Relaxed surfaces of Cs2SiF6 (Fm-3m)

Miller indices refer to the conventional cell with roughly a = 8.9 Å. A slab's termination, or an adsorbate's site, needn't be the most stable one. Unless it was free, the lattice is the bulk crystal's, which may come from another functional.

A (111) slab (6 Cs, 18 F and 3 Si atoms), relaxed in r2SCAN:
27
Lattice="6.2821 0 0 -3.1411 5.4405 0 0 0 29.2033" pbc="T T F"
Cs 3.141 1.813 8.269
F 0 1.396 8.489
F -1.932 4.742 8.489
F 1.932 4.742 8.489
Si 0 0 9.445
F 1.202 0.694 10.443
F 5.08 0.694 10.443
F 3.141 4.052 10.443
Cs 0 3.627 10.762
Cs 0 0 13.31
F -1.202 2.933 13.62
F 1.202 2.933 13.62
F 0 5.015 13.62
Si 0 3.627 14.602
F 0 2.239 15.583
F -1.202 4.321 15.583
F 1.202 4.321 15.583
Cs 3.141 1.813 15.893
Cs 0 3.627 18.442
F 1.939 1.119 18.76
F 4.343 1.119 18.76
F 3.141 3.202 18.76
Si 3.141 1.813 19.758
F 3.141 0.417 20.715
F 1.932 2.512 20.715
F 4.35 2.512 20.715
Cs 0 0 20.935

A (331) slab (12 Cs, 36 F and 6 Si atoms), relaxed in r2SCAN:
54
Lattice="6.2821 0 0 3.1411 13.6915 0 0 0 28.9103" pbc="T T F"
F 1.22 1.32 8.316
F 5.062 1.32 8.316
Cs 3.141 3.656 8.911
F 6.282 3.233 9.134
Si 6.282 1.563 9.443
Cs 6.282 13.221 9.848
F 3.141 13.6 9.845
F 1.932 6.209 10.278
F 4.35 6.209 10.278
F 1.204 1.819 10.654
F 5.079 1.819 10.654
Cs 6.282 8.521 10.936
F 3.141 8.151 11.049
Si 3.141 6.499 11.425
F 3.141 4.845 11.839
Cs 6.282 4.337 12.015
F 5.084 11.259 12.132
F 7.481 11.259 12.132
F 1.939 6.78 12.608
F 4.343 6.78 12.608
Cs 6.282 0.048 12.939
F 6.282 13.187 12.936
Si 6.282 11.529 13.306
F 6.282 9.868 13.687
Cs 3.141 9.385 13.929
F 1.201 2.62 14.432
F 5.081 2.62 14.432
F 5.081 11.793 14.479
F 7.483 11.793 14.479
Cs 3.141 5.027 14.981
F 6.282 4.544 15.224
Si 6.282 2.884 15.605
Cs 3.141 0.672 15.971
F 6.282 1.225 15.974
F 1.939 7.632 16.302
F 4.343 7.632 16.302
F 1.199 3.153 16.779
F 5.084 3.153 16.779
Cs 6.282 10.075 16.895
F 3.141 9.567 17.071
Si 3.141 7.913 17.486
F 3.141 6.261 17.862
Cs 6.282 5.891 17.974
F 5.079 12.593 18.256
F 7.486 12.593 18.256
F 1.932 8.203 18.632
F 4.35 8.203 18.632
F 3.141 0.812 19.065
Cs 6.282 1.191 19.062
Si 6.282 12.849 19.467
F 6.282 11.179 19.777
Cs 3.141 10.756 19.999
F 5.062 13.092 20.594
F 7.502 13.092 20.594

A (551) slab (18 Cs, 54 F and 9 Si atoms), relaxed in r2SCAN:
81
Lattice="6.2821 0 0 3.1411 22.4316 0 0 0 28.7122" pbc="T T F"
F 1.22 0.891 8.334
F 5.062 0.891 8.334
Cs 3.141 3.152 9.138
F 6.282 2.716 9.333
Si 6.282 1.024 9.479
F 4.363 14.346 9.518
F 8.201 14.346 9.518
Cs 6.282 21.387 9.683
F 3.141 21.77 9.719
Cs 6.282 16.615 10.304
F 3.141 16.206 10.449
F 1.204 1.162 10.709
F 5.078 1.162 10.709
F 1.931 5.571 10.746
F 4.351 5.571 10.746
Si 3.141 14.52 10.656
Cs 6.282 12.469 10.975
F 3.141 12.842 10.953
F 3.141 7.427 11.703
Cs 6.282 7.785 11.667
F 5.083 19.219 11.774
F 7.481 19.219 11.774
Si 3.141 5.744 11.914
F 4.344 14.701 11.88
F 8.22 14.701 11.88
F 3.141 4.06 12.165
Cs 6.282 3.524 12.31
F 6.282 21.061 12.76
Cs 3.141 21.606 12.814
Si 6.282 19.375 12.968
F 1.939 5.909 13.12
F 4.343 5.909 13.12
F 5.085 10.381 13.162
F 7.479 10.381 13.162
F 6.282 17.686 13.189
Cs 3.141 17.183 13.387
Cs 3.141 12.759 14.025
F 6.282 12.239 14.11
F 5.082 19.525 14.162
F 7.483 19.525 14.162
Si 6.282 10.556 14.356
F 1.2 1.587 14.55
F 5.082 1.587 14.55
F 6.282 8.873 14.602
Cs 3.141 8.353 14.688
Cs 3.141 3.929 15.325
F 6.282 3.426 15.523
F 5.085 10.731 15.55
F 7.479 10.731 15.55
F 4.343 15.203 15.592
F 8.222 15.203 15.592
Si 6.282 1.737 15.744
Cs 6.282 21.937 15.898
F 6.282 0.051 15.952
Cs 6.282 17.589 16.402
F 3.141 17.052 16.548
F 1.938 6.412 16.832
F 4.344 6.412 16.832
Si 3.141 15.369 16.799
F 1.199 1.893 16.938
F 5.083 1.893 16.938
Cs 6.282 13.327 17.045
F 3.141 13.685 17.009
Cs 6.282 8.643 17.737
F 3.141 8.27 17.76
F 4.351 15.541 17.967
F 8.213 15.541 17.967
F 5.078 19.95 18.003
F 7.486 19.95 18.003
Si 3.141 6.592 18.056
F 3.141 4.906 18.264
Cs 6.282 4.498 18.408
F 6.282 21.774 18.993
Cs 3.141 22.157 19.029
F 1.919 6.766 19.194
F 4.363 6.766 19.194
Si 6.282 20.088 19.233
F 6.282 18.396 19.379
Cs 3.141 17.96 19.574
F 5.062 20.221 20.378
F 7.502 20.221 20.378

A (110) slab (8 Cs, 24 F and 4 Si atoms), relaxed in r2SCAN:
36
Lattice="6.2821 0 0 0 8.8842 0 0 0 28.2067" pbc="T T F"
F 1.22 0 8.332
F 5.062 0 8.332
Cs 3.141 2.091 9.435
Cs 3.141 6.793 9.435
Si 0 0 9.486
F 0 1.7 9.532
F 0 7.185 9.532
F 1.204 0 10.722
F 5.078 0 10.722
F 1.942 4.442 11.255
F 4.34 4.442 11.255
F 3.141 2.741 12.463
Si 3.141 4.442 12.46
F 3.141 6.143 12.463
Cs 0 2.216 12.575
Cs 0 6.668 12.575
F 1.941 4.442 13.662
F 4.342 4.442 13.662
F 1.201 0 14.544
F 5.082 0 14.544
Cs 3.141 2.226 15.632
Cs 3.141 6.658 15.632
Si 0 0 15.747
F 0 1.701 15.743
F 0 7.184 15.743
F 1.199 0 16.951
F 5.083 0 16.951
F 1.937 4.442 17.484
F 4.345 4.442 17.484
F 3.141 2.743 18.675
Si 3.141 4.442 18.721
F 3.141 6.142 18.675
Cs 0 2.351 18.772
Cs 0 6.533 18.772
F 1.921 4.442 19.874
F 4.361 4.442 19.874
